Relaxed point defects in Ni4Ge3Ga (P21/m)

Each is one defect in a periodic cell, named by the atoms that it adds and removes. Nearby atoms may have rearranged, and its site needn't be the most stable one. Unless it was free, the lattice is the bulk crystal's, which may come from another functional.

One interstitial C atom (CGa4Ge12Ni16), relaxed in r2SCAN with the lattice free:
33
Lattice="0 -6.7832 0 0.016 3.3916 -5.858 10.8451 -16.958 11.7236" pbc="T T T"
Ni 0.108 0.856 -4.753
Ni 0.121 -2.536 -4.745
Ge 1.045 -5.928 -2.457
Ge 1.108 -2.536 -2.416
Ni 2.684 -7.556 -1.861
Ni 2.684 -4.299 -1.861
Ni 0.019 -4.231 -1.126
Ni 0.019 -0.841 -1.126
Ga 3.539 -9.319 -0.493
Ga 3.784 -5.928 -0.429
Ge 1.746 -7.598 0.461
Ge 1.746 -4.258 0.461
Ni 5.52 -9.319 1.112
Ni 5.525 -5.928 1.223
Ni 2.746 -9.319 1.824
Ni 2.773 -5.928 1.849
Ge 4.41 -10.991 2.435
Ge 4.41 -7.647 2.435
Ge 6.627 -9.319 3.349
Ge 6.608 -12.711 3.374
Ni 8.253 -14.404 4.024
Ni 8.253 -11.018 4.024
Ni 5.484 -14.532 4.716
Ni 5.484 -10.89 4.716
C 5.504 -12.711 5.099
Ge 9.222 -16.102 5.386
Ge 9.212 -12.711 5.403
Ga 7.225 -14.426 6.364
Ga 7.225 -10.996 6.364
Ni 8.326 -16.102 7.689
Ni 8.326 -12.711 7.68
Ge 9.922 -17.804 8.295
Ge 9.922 -14.401 8.295
